Relaxed structures from a DFT study of cleavage through a sheet of Si on Co sites in the (0001) plane of Co (P63/mmc); 4.78 Si per nm² or 1 per 4 primitive cells of the plane, neutral cell, cut between atomic planes 1.98 Å apart

They can include metastable forms, forms that only their symmetry keeps from distorting, and reference structures, such as a clean host or a free molecule. Many lattices were held, and may come from another functional. Learned potentials proposed many of the starting structures, and made any amorphous part.

A slab (31 Co and 1 Si atoms, net moment 48.2 μB), relaxed in PBEsol with the first 8 atoms held:
32
Lattice="4.9146 0 0 2.4573 4.2562 0 0 0 26.4" pbc="T T F"
Co 1.228 0.71 12.203
Co 3.686 0.71 12.203
Co 2.457 2.838 12.203
Co 4.914 2.838 12.203
Co 2.457 1.419 14.188
Co 4.914 1.419 14.188
Co 3.686 3.547 14.188
Co 6.143 3.547 14.188
Co 2.457 1.419 6.295
Co 4.914 1.419 6.295
Co 3.686 3.547 6.296
Co 6.143 3.547 6.295
Co 1.228 0.709 8.223
Co 3.686 0.71 8.222
Co 2.457 2.838 8.223
Co 4.914 2.838 8.223
Co 2.458 1.418 10.235
Co 4.913 1.418 10.235
Co 3.686 3.547 10.232
Co 6.143 3.548 10.235
Co 1.228 0.715 16.167
Co 3.686 0.71 16.165
Co 2.452 2.835 16.167
Co 4.919 2.835 16.167
Co 2.456 1.419 18.145
Co 4.915 1.419 18.145
Co 3.686 3.547 18.148
Co 6.143 3.546 18.145
Co 1.228 0.707 20.098
Si 3.686 0.71 20.146
Co 2.459 2.839 20.098
Co 4.912 2.839 20.098

A periodic cell of the crystal with a sheet of the guest (Co31Si, net moment 47.1 μB), relaxed in PBEsol with its height free:
{"group": "P-6m2", "cell": {"a": 4.915, "c": 15.876}, "sites": [["Co", "1c", "1/3", "2/3", 0], ["Co", "2h", "1/3", "2/3", 0.2498], ["Co", "2i", "2/3", "1/3", 0.1251], ["Co", "2i", "2/3", "1/3", 0.3748], ["Co", "3j", 0.3333, 0.1666, 0], ["Co", "3k", 0.3355, 0.1677, 0.5], ["Co", "6n", 0.1665, 0.3331, 0.1249], ["Co", "6n", 0.1669, 0.3338, 0.3743], ["Co", "6n", 0.3324, 0.1662, 0.2502], ["Si", "1d", "1/3", "2/3", 0.5]]}
